Relaxed structures from a DFT study of gaseous Hf(CF3)Cl3; name: trichloro(trifluoromethyl)hafnium

They can include metastable forms and fragments. An ion may have rearranged or come apart. Learned potentials proposed many of the starting structures.

The neutral form of Hf(CF3)Cl3 (1 C, 3 Cl, 3 F and 1 Hf atoms, singlet), relaxed in ωB97X-D3(BJ):
8
pbc="F F F"
Hf 0.184 0.887 0.62
F -0.391 -0.639 -1.974
C -0.202 -0.954 -0.666
F 0.839 -1.828 -0.625
F -1.303 -1.645 -0.271
Cl -1.672 2.237 0.365
Cl 0.435 0.107 2.779
Cl 2.111 1.836 -0.228

The cation of Hf(CF3)Cl3 (1 C, 3 Cl, 3 F and 1 Hf atoms, charge +1, doublet), relaxed in ωB97X-D3(BJ):
8
pbc="F F F"
Hf 0.537 0.68 0.294
F 1.784 0.676 -1.092
C -0.84 -0.926 -0.933
F -1.702 -1.71 -0.439
F -0.834 -1.012 -2.193
Cl -1.199 2.141 -0.005
Cl 0.551 -1.075 2
Cl 1.705 1.226 2.368

The anion of Hf(CF3)Cl3 (1 C, 3 Cl, 3 F and 1 Hf atoms, charge -1, doublet), relaxed in ωB97X-D3(BJ):
8
pbc="F F F"
Hf -0.087 1.021 0.544
F 0.05 -0.964 -1.93
C 0.084 -1.039 -0.555
F 1.257 -1.723 -0.287
F -0.906 -1.946 -0.245
Cl -1.767 2.741 0.616
Cl -0.276 -0.06 2.681
Cl 1.646 1.969 -0.823

The neutral form of Hf(CF3)Cl2 (1 C, 2 Cl, 3 F and 1 Hf atoms, doublet), relaxed in ωB97X-D3(BJ):
7
pbc="F F F"
Hf 0.989 -0.327 -0.666
F -1.988 -0.318 0.067
C -0.866 0.298 0.553
F -0.789 -0.049 1.867
F -1.13 1.632 0.526
Cl 2.095 1.292 -1.908
Cl 1.689 -2.528 -0.439

The cation of Hf(CF3)Cl2 (1 C, 2 Cl, 3 F and 1 Hf atoms, charge +1, singlet), relaxed in ωB97X-D3(BJ):
7
pbc="F F F"
Hf 1.075 -0.152 0.146
F -2.125 0.28 0.945
C -1.32 0.205 -0.021
F 1.391 -0.094 1.984
F -1.915 0.329 -1.125
Cl 1.774 1.64 -1.083
Cl 1.12 -2.207 -0.847

The anion of Hf(CF3)Cl2 (1 C, 2 Cl, 3 F and 1 Hf atoms, charge -1, singlet), relaxed in ωB97X-D3(BJ):
7
pbc="F F F"
Hf 1.108 -0.138 -0.747
F -1.934 -0.509 0.138
C -0.838 0.224 0.534
F -0.708 -0.06 1.875
F -1.291 1.534 0.515
Cl 2.373 1.438 -2.01
Cl 1.291 -2.489 -0.304
